Relaxed structures: Fm-3m Al(111) on Fd-3m SrPd2(111)

4 cells of Al(111) on 1 of SrPd2(111), with [1-10] along [10-1]; the film is strained by −1.5% and −1.5% in the plane and +1.4% along its normal. The learned potential PET-MAD placed the film on the substrate, for up to three pairs of terminations. DFT then relaxed up to 6 Å on each side of the interface, with the rest of the substrate held and the rest of the film rigid, and the same atoms of each slab alone.

The strained slab of Fm-3m Al(111) alone (Al24), relaxed in r2SCAN+rVV10:
24
Lattice="5.5391 0 0 -2.7696 4.797 0 0 0 25.6" pbc="T T F"
Al 1.408 0.827 6.973
Al 4.177 0.827 6.973
Al 0.023 3.225 6.973
Al 2.793 3.225 6.973
Al 0.025 0.025 9.314
Al 2.794 0.025 9.314
Al -1.36 2.424 9.314
Al 1.409 2.424 9.314
Al 0.021 1.626 11.636
Al 2.791 1.626 11.636
Al -1.364 4.024 11.636
Al 1.406 4.024 11.636
Al 1.406 0.826 13.965
Al 4.176 0.826 13.965
Al 0.021 3.225 13.965
Al 2.791 3.225 13.965
Al 0.023 0.022 16.287
Al 2.793 0.022 16.287
Al -1.362 2.421 16.287
Al 1.408 2.421 16.287
Al 0.019 1.615 18.627
Al 2.789 1.615 18.627
Al -1.365 4.014 18.627
Al 1.404 4.014 18.627
